Relaxed surfaces of PbSiLi2Te4 (I-42m)

Miller indices refer to the conventional cell with roughly a = 7.3 Å, c = 8.6 Å. A slab's termination, or an adsorbate's site, needn't be the most stable one. Unless it was free, the lattice is the bulk crystal's, which may come from another functional.

A (110) slab (12 Li, 6 Pb, 6 Si and 24 Te atoms), relaxed in r2SCAN+rVV10 with the first 24 atoms held:
48
Lattice="8.4507 0 0 0 10.4691 0 0 0 30.1237" pbc="T T F"
Te 7.039 0 11.905
Te 2.814 5.235 11.905
Li 2.113 2.617 12.445
Li 6.338 2.617 12.445
Li 2.113 7.852 12.445
Li 6.338 7.852 12.445
Te 2.814 0 12.984
Te 7.039 5.235 12.984
Pb 0 0 15.062
Si 4.225 0 15.062
Te 5.637 2.078 15.062
Te 1.411 3.157 15.062
Si 0 5.235 15.062
Pb 4.225 5.235 15.062
Te 1.411 7.313 15.062
Te 5.637 8.391 15.062
Te 2.814 0 17.14
Te 7.039 5.235 17.14
Li 2.113 2.617 17.679
Li 6.338 2.617 17.679
Li 2.113 7.852 17.679
Li 6.338 7.852 17.679
Te 7.039 0 18.218
Te 2.814 5.235 18.218
Te 2.629 5.312 7.79
Te 6.854 10.392 7.79
Li 7.614 2.502 8.135
Li 3.389 2.733 8.135
Te 5.752 7.245 9.696
Te 1.526 8.458 9.696
Te 1.316 2.024 9.759
Te 5.541 3.211 9.759
Si 4.17 5.311 9.759
Si 8.395 10.393 9.759
Pb 0.313 5.614 9.998
Pb 4.538 10.09 9.998
Pb 4.538 0.379 20.126
Pb 0.313 4.856 20.126
Si 8.395 0.076 20.364
Te 1.526 2.011 20.428
Te 5.752 3.224 20.428
Si 4.17 5.158 20.364
Te 5.541 7.258 20.364
Te 1.316 8.445 20.364
Li 3.389 7.736 21.989
Li 7.614 7.968 21.989
Te 6.854 0.077 22.334
Te 2.629 5.158 22.334

A (110) slab (6 Li, 3 Pb, 3 Si and 12 Te atoms), relaxed in r2SCAN+rVV10 with the first 11 atoms held:
24
Lattice="6.7271 0 0 -1.4192 6.5757 0 0 0 29.5844" pbc="T T F"
Te 4.421 5.478 11.905
Li 3.364 0 12.445
Li -0.71 3.288 12.445
Te 1.767 2.19 12.984
Pb 0 0 15.062
Te 5.157 3.081 15.062
Si 2.654 3.288 15.062
Te 1.923 5.691 15.062
Te 1.767 2.19 17.14
Li 3.364 0 17.679
Li -0.71 3.288 17.679
Te 4.312 5.342 7.601
Li 4.208 0.972 8.066
Li 0.062 4.318 8.066
Te 5.901 2.321 9.74
Te 1.024 6.258 9.74
Si 5.22 6.467 9.699
Pb 2.762 3.422 10.319
Te 4.589 5.685 17.995
Pb 2.797 3.466 20.104
Si 0.145 0.179 20.178
Te 2.652 0.063 20.398
Te -0.497 2.605 20.398
Te 4.375 5.42 21.976

A (110) slab (6 Li, 3 Pb, 3 Si and 12 Te atoms), relaxed in r2SCAN+rVV10 with the first 11 atoms held:
24
Lattice="6.7271 0 0 -1.4192 6.5757 0 0 0 29.5844" pbc="T T F"
Te 4.421 5.478 11.905
Li 3.364 0 12.445
Li -0.71 3.288 12.445
Te 1.767 2.19 12.984
Pb 0 0 15.062
Te 5.157 3.081 15.062
Si 2.654 3.288 15.062
Te 1.923 5.691 15.062
Te 1.767 2.19 17.14
Li 3.364 0 17.679
Li -0.71 3.288 17.679
Te 4.288 5.312 7.589
Li 4.206 0.952 8.048
Li 0.044 4.312 8.048
Te 5.895 2.314 9.725
Te 1.018 6.25 9.725
Si 5.209 6.453 9.684
Pb 2.777 3.441 10.325
Te 4.585 5.681 18.003
Pb 2.882 3.57 20.101
Si 0.149 0.185 20.185
Te 2.646 0.059 20.391
Te -0.5 2.599 20.391
Te 4.397 5.447 22.019

A (100) slab (6 Li, 3 Pb, 3 Si and 12 Te atoms), relaxed in r2SCAN+rVV10 with the first 8 atoms held:
24
Lattice="7.4028 0 0 0 8.4507 0 0 0 24.7615" pbc="T T F"
Te 1.469 2.814 10.911
Te 5.933 5.637 10.911
Pb 0 0 12.381
Li 3.701 2.113 12.381
Si 0 4.225 12.381
Li 3.701 6.338 12.381
Te 5.933 2.814 13.85
Te 1.469 5.637 13.85
Te 2.622 1.775 7.027
Te 4.78 6.675 7.027
Si 3.701 0 8.431
Li 0.421 1.643 8.675
Li 6.982 6.808 8.675
Pb 3.701 4.225 8.903
Te 5.338 1.284 9.914
Te 2.065 7.167 9.914
Te 2.065 1.284 14.847
Te 5.338 7.167 14.847
Pb 3.701 4.225 15.858
Li 6.982 1.643 16.087
Li 0.421 6.808 16.087
Si 3.701 0 16.331
Te 4.78 1.775 17.734
Te 2.622 6.675 17.734

A (101) slab (12 Li, 6 Pb, 6 Si and 24 Te atoms), relaxed in r2SCAN+rVV10 with the first 22 atoms held:
48
Lattice="6.7271 0 0 1.4192 12.363 0 0 0 31.1252" pbc="T T F"
Te 4.804 3.027 12.029
Te 2.15 9.209 12.029
Pb 1.419 3.498 12.778
Pb 5.492 9.679 12.778
Te 2.306 0.24 13.527
Te 6.379 6.422 13.527
Li 4.783 1.281 14.171
Li 2.129 7.463 14.171
Te 2.989 5.136 15.387
Te 7.062 11.318 15.387
Si 5.492 5.246 15.563
Si 2.838 11.428 15.563
Te 6.379 2.903 15.738
Te 3.725 9.084 15.738
Li 2.129 3.03 16.955
Li 6.202 9.211 16.955
Te 2.15 0.343 17.598
Te 6.223 6.525 17.598
Pb 5.492 0.814 18.347
Pb 2.838 6.995 18.347
Te 3.725 3.738 19.096
Te 7.798 9.919 19.096
Te 4.84 2.747 7.764
Te 2.068 9.224 7.889
Pb 8.112 12.357 7.85
Li 4.544 9.911 8.734
Li 6.928 4.043 9.052
Te 1.517 1.695 9.95
Si 4.05 1.836 9.913
Te 5.591 7.833 9.988
Si 1.361 7.979 9.974
Te 2.183 5.6 10.099
Te 6.203 11.768 10.069
Li 4.584 5.759 11.476
Li 1.993 11.896 11.526
Li 3.633 10.788 19.578
Li 6.261 4.798 19.749
Te 0.279 2.397 20.755
Te 3.714 0.175 21.15
Si 2.739 2.544 21.133
Te 1.255 6.462 21.244
Te 4.615 8.479 21.222
Si 7.157 8.815 21.247
Li 3.74 5.967 22.279
Li 5.422 1.644 22.817
Te 3.42 3.475 23.331
Te 7.788 10.174 23.264
Pb 4.075 10.574 23.287

A (301) slab (10 Li, 5 Pb, 5 Si and 20 Te atoms), relaxed in r2SCAN+rVV10 with the first 15 atoms held:
40
Lattice="7.4028 0 0 3.7014 13.2054 0 0 0 27.5068" pbc="T T F"
Te 8.872 9.15 11.947
Li 3.701 4.009 11.977
Te 5.933 0.214 12.4
Pb 7.403 6.037 12.569
Te 5.933 11.86 12.739
Te 1.469 2.924 13.191
Li 3.701 8.065 13.161
Si 7.403 10.093 13.753
Te 5.171 4.057 14.316
Li 3.701 12.121 14.346
Te 5.933 8.326 14.768
Pb 3.701 0.944 14.938
Te 2.232 6.766 15.107
Li 7.403 2.972 15.53
Te 8.872 11.036 15.559
Te 5.547 6.449 7.302
Te 2.579 9.155 8.039
Li 7.395 4.744 8.408
Li 7.534 7.863 8.912
Si 3.889 7.212 8.976
Te 1.252 0.85 9.472
Te 2.193 5.555 9.992
Pb 3.678 10.845 10.383
Te 6.02 3.835 10.551
Te 5.318 8.136 10.868
Li 3.516 0.359 10.97
Si 7.448 1.931 11.336
Si 3.768 5.063 16.186
Li 7.153 6.497 16.32
Pb 3.675 9.117 16.934
Te 5.331 12.114 17.007
Te 2.214 3.234 17.126
Te 5.818 1.36 17.695
Li 7.674 10.979 17.989
Te 5.094 5.997 18.087
Li 3.109 1.086 18.669
Si 3.644 12.797 18.782
Pb 7.362 3.424 19.274
Te 9.86 10.791 19.621
Te 1.107 0.873 20.596

A (114) slab (12 Li, 6 Pb, 6 Si and 24 Te atoms), relaxed in r2SCAN+rVV10 with the first 19 atoms held:
48
Lattice="10.4691 0 0 5.2346 11.2896 0 0 0 26.0554" pbc="T T F"
Te 10.469 7.199 11.009
Te 8.391 10.652 11.128
Te 12.547 10.652 11.128
Li 7.852 7.962 11.457
Li 13.086 7.962 11.457
Pb 5.235 11.18 12.437
Si 10.469 11.18 12.437
Te 10.469 3.345 12.564
Te 5.235 2.345 12.968
Te 3.157 5.797 13.087
Te 7.313 5.797 13.087
Li 2.617 3.108 13.417
Li 7.852 3.108 13.417
Si 5.235 6.326 14.396
Pb 10.469 6.326 14.396
Te 10.469 9.781 14.523
Te 5.235 8.781 14.927
Te 2.078 0.943 15.046
Te 8.391 0.943 15.046
Te 7.391 9.256 7.195
Te 13.547 9.256 7.195
Te 5.235 1.802 8.098
Li 7.43 6.855 8.473
Li 13.508 6.855 8.473
Si 5.235 9.578 8.451
Pb 10.469 10.089 8.717
Li 2.587 1.466 8.881
Li 7.882 1.466 8.881
Te 2.091 4.265 9.058
Te 8.378 4.265 9.058
Te 10.469 0.638 9.407
Pb 5.235 3.92 10.217
Te 5.235 7.84 10.328
Si 10.469 4.738 10.403
Li 7.854 9.557 15.434
Li 13.084 9.557 15.434
Pb 5.235 1.288 16.086
Li 2.502 5.041 16.311
Li 7.967 5.041 16.311
Si 10.469 1.539 16.385
Te 5.235 4.947 16.544
Te 10.469 4.029 16.872
Te 8.401 7.653 17.433
Te 12.537 7.653 17.433
Si 10.469 8.934 17.74
Pb 5.235 8.713 17.958
Te 10.469 0.321 18.555
Te 10.469 11.067 18.82

A (211) slab (8 Li, 4 Pb, 4 Si and 16 Te atoms), relaxed in r2SCAN+rVV10 with the first 13 atoms held:
32
Lattice="6.7271 0 0 1.2348 11.1665 0 0 0 26.0765" pbc="T T F"
Pb 5.308 10.716 11.063
Te 1.767 5.868 11.284
Te 1.923 9.935 11.478
Li 3.364 3.681 11.834
Te 5.841 2.458 11.872
Si 2.654 7.812 12.604
Te 5.157 7.629 12.701
Li 0.71 0.777 13.375
Pb 6.727 4.908 14.146
Te 3.187 0.059 14.366
Te 3.343 4.126 14.56
Li 6.018 9.039 14.916
Te 1.767 7.816 14.955
Li 3.141 0.206 7.828
Te 5.808 0.496 8.254
Te 6.015 4.712 8.347
Pb 3.128 5.686 8.473
Te 4.529 8.581 8.462
Li 1.971 9.496 8.851
Te 2.438 2.365 9.423
Si 6.645 2.527 9.483
Li 6.037 6.877 10.165
Te 6.517 1.868 15.714
Si 4.01 2.004 15.746
Li 3.352 6.125 16.588
Pb 2.966 10.295 17.06
Te 5.989 5.458 17.378
Li 0.886 3.273 17.751
Te 6.12 9.692 17.859
Te 3.186 1.85 18.1
Si 7.125 7.502 18.087
Te 2.611 7.447 19.002
